Relaxed structures: Fm-3m GdSb(100) on P-4m2 HgCdTe2(001) [zincblende (100)]

2 cells of GdSb(100) on 2 of HgCdTe2(001), with [010] along [110]; the film is strained by +4.7% and +4.7% in the plane and −1.5% along its normal. The learned potential PET-MAD placed the film on the substrate, for up to three pairs of terminations. DFT then relaxed up to 6 Å on each side of the interface, with the rest of the substrate held and the rest of the film rigid, and the same atoms of each slab alone.

The interface (8 Cd, 8 Gd, 8 Hg, 8 Sb and 16 Te atoms), relaxed in r2SCAN+rVV10:
48
Lattice="4.6089 4.6089 0 -4.6089 4.6089 0 0 0 50.4" pbc="T T F"
Hg 0.001 0.001 7.498
Te -0.002 2.632 7.617
Te 0.002 6.585 7.606
Cd -2.3 6.905 9.307
Cd 2.303 6.905 9.31
Te -2.317 4.601 10.941
Te 2.315 4.601 10.942
Hg 0 0 12.589
Hg 0 4.609 12.589
Te 0 2.304 14.235
Te 0 6.913 14.235
Cd -2.305 2.304 15.866
Cd 2.305 2.304 15.866
Te -2.304 4.609 17.498
Te 2.304 4.609 17.498
Hg 0 0 19.144
Hg 0 4.609 19.144
Te 0 2.304 20.79
Te 0 6.913 20.79
Cd -2.305 2.304 22.422
Cd 2.305 2.304 22.422
Te -2.304 4.609 24.053
Te 2.304 4.609 24.053
Hg 0 0 25.699
Hg 0 4.609 25.699
Te 0 2.317 27.33
Te 0 6.9 27.33
Cd -2.304 6.91 28.957
Cd 2.305 6.911 28.957
Te -2.599 4.606 30.572
Te 2.596 4.606 30.572
Hg -0.001 4.605 31.567
Sb -0.001 2.344 33.641
Sb -0.001 6.867 33.641
Gd -2.362 4.605 33.736
Gd 2.36 4.605 33.737
Gd 0 2.333 36.747
Gd 0 6.877 36.747
Sb -2.349 4.605 36.797
Sb 2.348 4.605 36.797
Sb -0.004 2.3 39.823
Sb -0.004 6.909 39.823
Gd -2.301 4.607 39.886
Gd 2.308 4.607 39.886
Gd -0.006 2.3 42.776
Gd -0.006 6.909 42.776
Sb -2.311 4.602 42.988
Sb 2.298 4.602 42.988

The strained slab of Fm-3m GdSb(100) alone (8 Gd and 8 Sb atoms), relaxed in r2SCAN+rVV10:
16
Lattice="4.6089 4.6089 0 -4.6089 4.6089 0 0 0 22.4" pbc="T T F"
Sb -0.003 2.297 6.496
Sb -0.003 6.906 6.496
Gd -2.307 4.602 6.7
Gd 2.302 4.602 6.7
Gd 0 2.297 9.613
Gd 0 6.906 9.613
Sb -2.306 4.602 9.685
Sb 2.303 4.602 9.685
Sb -0.001 2.296 12.697
Sb -0.001 6.905 12.697
Gd -2.298 4.603 12.76
Gd 2.311 4.603 12.76
Gd -0.003 2.295 15.65
Gd -0.003 6.904 15.65
Sb -2.308 4.598 15.862
Sb 2.301 4.598 15.862
